Relaxed structures from a DFT study of these cases:
- solid Ti(C13H15)(C7H7) (C13H15 has SMILES CC(C)(C)[c-]1ccc2ccccc21, C7H7 has SMILES C1=CC=C[CH-]C=C1); molecular crystal, 4 formula units per primitive cell, hypothetical packing copied from the Zr analogue
- gaseous Ti(C13H15)(C7H7) (C13H15 has SMILES CC(C)(C)[c-]1ccc2ccccc21, C7H7 has SMILES C1=CC=C[CH-]C=C1); 4 formula units per primitive cell, hypothetical packing copied from the Zr analogue

They can include metastable forms, forms that only their symmetry keeps from distorting, and reference structures, such as a clean host or a free molecule. Many lattices were held, and may come from another functional.

A free molecule (20 C, 22 H and 1 Ti atoms), relaxed in rev-vdW-DF2:
43
pbc="F F F"
H -3.649 0.93 3.062
H -3.163 -1.477 2.681
H -2.685 2.669 1.573
H -1.72 -2.216 0.84
H -2.089 -2.455 -1.607
H -1.146 -3.069 -2.992
H -1.898 -1.449 -3.062
H 0.003 -2.858 -0.046
H 1.569 -2.203 -0.566
H 0.792 -3.507 -1.501
H 0.372 -0.559 -3.725
H 1.152 -2.14 -3.497
H 1.767 -0.715 -2.619
H 3.358 1.574 -0.903
H 3.237 -0.64 -0.085
H 2.291 3.514 -0.067
H 2.006 -1.47 1.762
H 0.85 3.719 1.798
H 0.578 -0.284 3.226
H 0.072 2.022 3.247
H -1.01 3.055 -0.816
H 0.242 1.329 -2.442
C -2.995 0.644 2.236
C -2.714 -0.734 2.018
C -2.463 1.611 1.415
C -1.9 -1.15 0.989
C -1.386 -2.168 -2.403
C 0.604 -2.586 -0.924
C 0.854 -1.213 -2.982
C -0.096 -1.548 -1.821
C 2.842 1.453 0.051
C 2.765 0.116 0.545
C 2.206 2.625 0.56
C 2.03 -0.384 1.663
C 1.335 2.747 1.685
C 1.178 0.331 2.553
C 0.872 1.727 2.566
C -0.987 1.974 -0.701
C -0.338 1.051 -1.564
C -1.638 1.219 0.327
C -1.334 -0.186 0.104
C -0.494 -0.282 -1.071
Ti 0.728 0.985 0.495

A free molecule (20 C, 22 H and 1 Ti atoms, net moment 2 μB), relaxed in rev-vdW-DF2:
43
pbc="F F F"
H -3.578 0.994 3.058
H -3.13 -1.421 2.692
H -2.65 2.704 1.504
H -1.746 -2.193 0.812
H -2.097 -2.506 -1.642
H -1.136 -3.133 -3.009
H -1.914 -1.528 -3.117
H -0.015 -2.843 -0.061
H 1.544 -2.166 -0.576
H 0.804 -3.505 -1.494
H 0.35 -0.61 -3.78
H 1.148 -2.177 -3.518
H 1.738 -0.729 -2.662
H 3.22 1.618 -0.916
H 3.265 -0.593 -0.055
H 2.265 3.553 0.047
H 2.143 -1.454 1.833
H 0.855 3.703 1.939
H 0.79 -0.291 3.408
H 0.281 2.003 3.494
H -1.032 3.047 -0.925
H 0.258 1.3 -2.494
C -2.98 0.684 2.199
C -2.722 -0.689 1.992
C -2.466 1.64 1.336
C -1.939 -1.127 0.933
C -1.394 -2.224 -2.441
C 0.591 -2.577 -0.938
C 0.834 -1.245 -3.022
C -0.12 -1.57 -1.862
C 2.724 1.478 0.047
C 2.752 0.14 0.574
C 2.167 2.636 0.636
C 2.086 -0.372 1.69
C 1.307 2.726 1.757
C 1.276 0.336 2.656
C 0.981 1.701 2.709
C -1.018 1.966 -0.798
C -0.342 1.033 -1.626
C -1.718 1.224 0.207
C -1.422 -0.184 0.002
C -0.536 -0.294 -1.14
Ti 0.576 0.948 0.551

The crystal (Ti(C13H15)(C7H7)), relaxed in rev-vdW-DF2 with the lattice free:
{"group": "P2_1/c", "cell": {"a": 12.122, "b": 11.077, "c": 11.537, "beta": 100.75}, "sites": [["C", "4e", 0.0204, 0.033, 0.3181], ["C", "4e", 0.0723, 0.5573, 0.898], ["C", "4e", 0.081, 0.1017, 0.2526], ["C", "4e", 0.1269, 0.6778, 0.6016], ["C", "4e", 0.1436, 0.605, 0.5043], ["C", "4e", 0.174, 0.2352, 0.0252], ["C", "4e", 0.186, 0.5781, 0.9135], ["C", "4e", 0.199, 0.0818, 0.2637], ["C", "4e", 0.2072, 0.7486, 0.6794], ["C", "4e", 0.2454, 0.5837, 0.4618], ["C", "4e", 0.2513, 0.5091, 0.8473], ["C", "4e", 0.2641, 0.1424, 0.7004], ["C", "4e", 0.2758, 0.2433, 0.1267], ["C", "4e", 0.2859, 0.135, 0.2092], ["C", "4e", 0.3242, 0.7367, 0.1797], ["C", "4e", 0.3553, 0.6299, 0.5059], ["C", "4e", 0.3689, 0.5113, 0.8444], ["C", "4e", 0.3813, 0.2443, 0.5716], ["C", "4e", 0.3891, 0.0786, 0.2631], ["C", "4e", 0.3905, 0.7101, 0.6029], ["H", "4e", 0.0215, 0.6087, 0.9495], ["H", "4e", 0.0386, 0.1726, 0.1952], ["H", "4e", 0.0454, 0.6679, 0.6283], ["H", "4e", 0.0694, 0.5499, 0.1887], ["H", "4e", 0.0726, 0.5485, 0.4648], ["H", "4e", 0.0942, 0.2263, 0.0565], ["H", "4e", 0.169, 0.1824, 0.4713], ["H", "4e", 0.179, 0.7163, 0.2575], ["H", "4e", 0.1818, 0.1574, 0.9679], ["H", "4e", 0.1883, 0.1476, 0.7403], ["H", "4e", 0.2268, 0.6455, 0.9761], ["H", "4e", 0.2409, 0.5142, 0.3938], ["H", "4e", 0.2576, 0.061, 0.6441], ["H", "4e", 0.3377, 0.1322, 0.7723], ["H", "4e", 0.3706, 0.6901, 0.2572], ["H", "4e", 0.372, 0.1668, 0.5107], ["H", "4e", 0.3937, 0.1739, 0.0209], ["H", "4e", 0.4229, 0.5901, 0.4675], ["H", "4e", 0.4312, 0.5699, 0.8968], ["H", "4e", 0.4574, 0.2296, 0.6389], ["H", "4e", 0.4709, 0.0969, 0.2409], ["H", "4e", 0.4812, 0.7235, 0.6278], ["Ti", "4e", 0.2799, 0.5703, 0.6576]]}

A free molecule (20 C, 22 H and 1 Ti atoms), relaxed in rev-vdW-DF2:
43
pbc="F F F"
H 2.085 2.726 3.411
H -0.371 3.021 3.163
H 3.398 1.518 1.682
H -1.575 2.139 1.217
H -0.771 0.38 -3.706
H -2.507 0.08 -3.473
H -1.314 -1.061 -2.798
H -0.902 2.68 -2.661
H -1.77 2.93 -1.128
H -2.671 2.441 -2.588
H -2.616 -0.757 -0.647
H -3.643 0.525 -1.342
H -2.733 0.823 0.156
H 3.266 -2.676 0.278
H 1.638 -3.488 -1.235
H 2.942 -1.498 2.299
H -0.723 -3.361 -1.066
H 0.914 -0.826 3.304
H -2.027 -2.402 0.657
H -1.302 -1.238 2.58
H 3.173 0.155 -0.915
H 1.097 -0.279 -2.553
C 1.586 2.309 2.535
C 0.179 2.476 2.392
C 2.317 1.641 1.581
C -0.5 1.978 1.303
C -1.519 0.005 -2.991
C -1.727 2.307 -2.034
C -2.692 0.326 -0.823
C -1.516 0.816 -1.686
C 2.234 -2.625 0.628
C 1.254 -3.112 -0.285
C 2.039 -1.919 1.854
C -0.169 -3.03 -0.185
C 0.815 -1.52 2.467
C -0.955 -2.445 0.852
C -0.521 -1.759 2.024
C 2.141 0.439 -0.723
C 1.037 0.224 -1.59
C 1.655 1.13 0.432
C 0.217 1.29 0.279
C -0.169 0.697 -0.984
Ti 0.709 -1.058 0.319
